Relaxed surfaces of Ta14Pd6CuNi35 (Pm)

Miller indices refer to the conventional cell with roughly a = 4.6 Å, b = 5.2 Å, c = 29.7 Å, beta = 94.6°. A slab's termination, or an adsorbate's site, needn't be the most stable one. Unless it was free, the lattice is the bulk crystal's, which may come from another functional.

A (001) slab (1 Cu, 35 Ni, 6 Pd and 14 Ta atoms), relaxed in r2SCAN with the first 40 atoms held:
56
Lattice="4.5707 0 0 0 5.1901 0 0 0 42.1711" pbc="T T F"
Ni 3.705 2.595 11.74
Ta 3.727 0 11.787
Ni 1.423 1.293 11.768
Ni 1.423 3.897 11.768
Ni 0.597 0 13.841
Ni 2.884 1.303 13.833
Ta 0.59 2.595 13.846
Ni 2.884 3.887 13.833
Ta 2.062 0 15.914
Ni 4.346 1.293 15.908
Ni 2.059 2.595 15.908
Ni 4.346 3.897 15.908
Ni 3.525 0 17.981
Ni 1.239 1.302 17.981
Ta 3.524 2.595 17.982
Ni 1.239 3.888 17.981
Ta 0.42 0 20.052
Ni 2.705 1.293 20.052
Ni 0.42 2.595 20.052
Ni 2.705 3.897 20.052
Ni 1.887 0 22.123
Ni 4.173 1.302 22.123
Ta 1.887 2.595 22.124
Ni 4.173 3.888 22.123
Ta 3.354 0 24.193
Ni 1.069 1.293 24.195
Ni 3.356 2.595 24.194
Ni 1.069 3.897 24.195
Ni 0.248 0 26.265
Ni 2.536 1.303 26.265
Ta 0.251 2.595 26.268
Ni 2.536 3.887 26.265
Ta 1.712 0 28.326
Ni 3.997 1.294 28.34
Ni 1.721 2.595 28.338
Ni 3.997 3.896 28.34
Ni 3.171 0 30.416
Ni 0.891 1.301 30.402
Ta 3.178 2.595 30.419
Ni 0.891 3.889 30.402
Pd 0.702 2.595 7.288
Pd 2.983 1.302 7.481
Pd 2.983 3.888 7.481
Ta 0.687 0 7.614
Ta 2.162 2.595 9.65
Cu 2.161 0 9.715
Ni 4.516 1.293 9.679
Ni 4.516 3.897 9.679
Ta 0.104 0 32.525
Ni 2.335 1.295 32.461
Ni 0.116 2.595 32.465
Ni 2.335 3.895 32.461
Ta 1.509 2.595 34.455
Pd 3.794 1.291 34.681
Pd 3.794 3.899 34.681
Pd 1.505 0 34.927
